Relaxed crystal structures

SrAgVO4 (P21/c), relaxed in r2SCAN:
{"group": "P2_1/n", "cell": {"a": 5.651, "b": 7.341, "c": 9.671, "beta": 93.69}, "sites": [["Ag", "4e", 0.2835, 0.3318, 0.5815], ["Sr", "4e", 0.2783, 1.0103, 0.2998], ["V", "4e", 0.2302, 0.7598, 0.5792], ["O", "4e", 0.2859, -0.0148, 0.5671], ["O", "4e", 0.0243, 0.7344, 0.7023], ["O", "4e", 0.4978, 0.6557, 0.625], ["O", "4e", 0.128, 0.6911, 0.4158]]}

AgHgVO4 (C2/c), relaxed in HSEsol:
{"group": "C2/c", "cell": {"a": 6.863, "b": 10.225, "c": 6.544, "beta": 118.38}, "sites": [["Ag", "4e", 0, 0.0363, 0.25], ["Hg", "4e", 0, 0.7161, 0.25], ["V", "4e", 0, 0.3782, 0.25], ["O", "8f", 0.0688, 0.2745, 0.0828], ["O", "8f", 0.2123, 0.4739, 0.4136]]}

Ag4Hg4V3O12(AsO4) (C2), relaxed in r2SCAN:
{"group": "C2", "cell": {"a": 11.813, "b": 10.161, "c": 6.762, "beta": 93.85}, "sites": [["As", "2a", 0, 0.3817, 0], ["V", "2b", 0, 0.8778, 0.5], ["V", "4c", 0.2497, 0.622, 0.2542], ["Ag", "2a", 0, 0.0344, 0], ["Ag", "2b", 0, 0.5314, 0.5], ["Ag", "4c", 0.2476, 0.9641, 0.2467], ["Hg", "2a", 0, 0.7175, 0], ["Hg", "2b", 0, 0.2192, 0.5], ["Hg", "4c", 0.2485, 0.2867, 0.2423], ["O", "4c", 0.9194, 0.2699, 0.8602], ["O", "4c", 0.0773, 0.4773, 0.8585], ["O", "4c", 0.9132, 0.7714, 0.3507], ["O", "4c", 0.0765, 0.9755, 0.3587], ["O", "4c", 0.3332, 0.7275, 0.4116], ["O", "4c", 0.1658, 0.73, 0.1023], ["O", "4c", 0.1714, 0.5221, 0.3886], ["O", "4c", 0.3286, 0.5265, 0.1146]]}

Ag4Hg4V3O12(PO4) (C2), relaxed in r2SCAN:
{"group": "C2", "cell": {"a": 11.714, "b": 10.14, "c": 6.734, "beta": 93.97}, "sites": [["P", "2a", 0, 0.3793, 0], ["V", "2b", 0, 0.8773, 0.5], ["V", "4c", 0.2499, 0.622, 0.2587], ["Ag", "2a", 0, 0.0359, 0], ["Ag", "2b", 0, 0.531, 0.5], ["Ag", "4c", 0.2513, 0.9638, 0.2434], ["Hg", "2a", 0, 0.7132, 0], ["Hg", "2b", 0, 0.2218, 0.5], ["Hg", "4c", 0.2457, 0.2901, 0.2365], ["O", "4c", 0.9248, 0.2801, 0.8671], ["O", "4c", 0.0738, 0.4653, 0.874], ["O", "4c", 0.912, 0.7709, 0.349], ["O", "4c", 0.0784, 0.9749, 0.3597], ["O", "4c", 0.3315, 0.7295, 0.418], ["O", "4c", 0.1665, 0.7286, 0.1022], ["O", "4c", 0.171, 0.5218, 0.3931], ["O", "4c", 0.3305, 0.5267, 0.1202]]}

AgHgVO4 (Pnma), relaxed in r2SCAN:
{"group": "Pnma", "cell": {"a": 10.613, "b": 6.821, "c": 5.53}, "sites": [["Ag", "4a", 0, 0, 0], ["Hg", "4c", 0.8725, 0.25, 0.5224], ["V", "4c", 0.1864, 0.25, 0.4817], ["O", "4c", 0.1636, 0.25, 0.7822], ["O", "4c", 0.3443, 0.25, 0.4029], ["O", "8d", 0.1118, 0.0469, 0.3574]]}

Ag4Hg4V3O12(AsO4) (Pm), relaxed in r2SCAN:
{"group": "Pm", "cell": {"a": 10.185, "b": 7.169, "c": 5.446, "beta": 89.86}, "sites": [["As", "1a", 0.1732, 0, 0.4585], ["V", "1a", 0.671, 0, 0.0435], ["V", "1b", 0.326, 0.5, 0.9646], ["V", "1b", 0.8283, 0.5, 0.541], ["Ag", "1a", 0.8434, 0, 0.5221], ["Ag", "1a", 0.3538, 0, 0.972], ["Ag", "1b", 0.6556, 0.5, 0.0207], ["Ag", "1b", 0.1554, 0.5, 0.4906], ["Hg", "2c", 0.0005, 0.2455, 0], ["Hg", "2c", 0.4988, 0.2521, 0.5019], ["O", "1a", 0.139, 0, 0.7614], ["O", "1a", 0.6351, 0, 0.7388], ["O", "1b", 0.3646, 0.5, 0.2683], ["O", "1b", 0.8652, 0.5, 0.2361], ["O", "1a", 0.3377, 0, 0.4045], ["O", "1a", 0.8385, 0, 0.0934], ["O", "1b", 0.1581, 0.5, 0.921], ["O", "1b", 0.6608, 0.5, 0.5917], ["O", "2c", 0.1116, 0.1975, 0.3274], ["O", "2c", 0.6072, 0.1993, 0.177], ["O", "2c", 0.3896, 0.3027, 0.8265], ["O", "2c", 0.8918, 0.301, 0.6748]]}

Ag4Hg4V3O12(AsO4) (Cmc21), relaxed in r2SCAN:
{"group": "Cmc2_1", "cell": {"a": 14.327, "b": 10.899, "c": 10.189}, "sites": [["As", "4a", 0, 0.8556, 0.1724], ["V", "4a", 0, 0.3521, 0.1723], ["V", "8b", 0.2505, 0.1056, 0.3275], ["Ag", "4a", 0, 0.1143, 0.347], ["Ag", "4a", 0, 0.611, 0.3513], ["Ag", "8b", 0.252, 0.8674, 0.1563], ["Hg", "8b", 0.1224, 0.6252, 0.0013], ["Hg", "8b", 0.1264, 0.1241, -0.0011], ["O", "4a", 0, 0.0068, 0.138], ["O", "4a", 0, 0.8272, 0.3364], ["O", "8b", 0.099, 0.791, 0.1097], ["O", "4a", 0, 0.5046, 0.1369], ["O", "4a", 0, 0.3282, 0.3399], ["O", "8b", 0.0994, 0.2849, 0.1087], ["O", "8b", 0.2481, 0.2576, 0.3653], ["O", "8b", 0.2528, 0.0822, 0.1599], ["O", "8b", 0.1509, 0.0364, 0.3882], ["O", "8b", 0.3491, 0.0388, 0.3937]]}

Ag4Hg4V3O12(AsO4) (C2), relaxed in r2SCAN:
{"group": "C2", "cell": {"a": 6.766, "b": 10.153, "c": 13.212, "beta": 116.87}, "sites": [["As", "2a", 0, 0.3804, 0], ["V", "2b", 0, 0.3791, 0.5], ["V", "4c", 1.0053, 0.622, 0.2507], ["Ag", "2a", 0, 0.0316, 0], ["Ag", "2b", 0, 0.0341, 0.5], ["Ag", "4c", 0.0022, 0.9641, 0.2507], ["Hg", "2a", 0, 0.7173, 0], ["Hg", "2b", 0, 0.72, 0.5], ["Hg", "4c", 0.0057, 0.2864, 0.2485], ["O", "4c", 0.0578, 0.2683, 0.919], ["O", "4c", 0.2193, 0.4762, 0.0762], ["O", "4c", 0.0638, 0.2727, 0.4136], ["O", "4c", 0.2171, 0.4767, 0.5775], ["O", "4c", 0.9343, 0.7287, 0.3344], ["O", "4c", 0.0759, 0.7291, 0.167], ["O", "4c", 0.7906, 0.5238, 0.1721], ["O", "4c", 0.2216, 0.5247, 0.3293]]}

Ag4Hg4V3O12(AsO4) (P2), relaxed in r2SCAN:
{"group": "P2", "cell": {"a": 6.775, "b": 10.151, "c": 6.603, "beta": 116.93}, "sites": [["As", "1a", 0, 0.3814, 0], ["V", "1b", 0, 0.6234, 0.5], ["V", "1c", 0.5, 0.878, 0], ["V", "1d", 0.5, 0.121, 0.5], ["Ag", "1a", 0, 0.0343, 0], ["Ag", "1b", 0, 0.9688, 0.5], ["Ag", "1c", 0.5, 0.5312, 0], ["Ag", "1d", 0.5, 0.4599, 0.5], ["Hg", "1a", 0, 0.7185, 0], ["Hg", "1b", 0, 0.2946, 0.5], ["Hg", "1c", 0.5, 0.2187, 0], ["Hg", "1d", 0.5, 0.7784, 0.5], ["O", "2e", 0.056, 0.2702, 0.8352], ["O", "2e", 0.219, 0.4775, 0.1519], ["O", "2e", 0.9328, 0.7309, 0.6678], ["O", "2e", 0.7836, 0.5252, 0.3438], ["O", "2e", 0.5664, 0.7702, 0.8313], ["O", "2e", 0.7172, 0.9752, 0.1576], ["O", "2e", 0.423, 0.227, 0.6654], ["O", "2e", 0.2866, 0.0235, 0.3395]]}
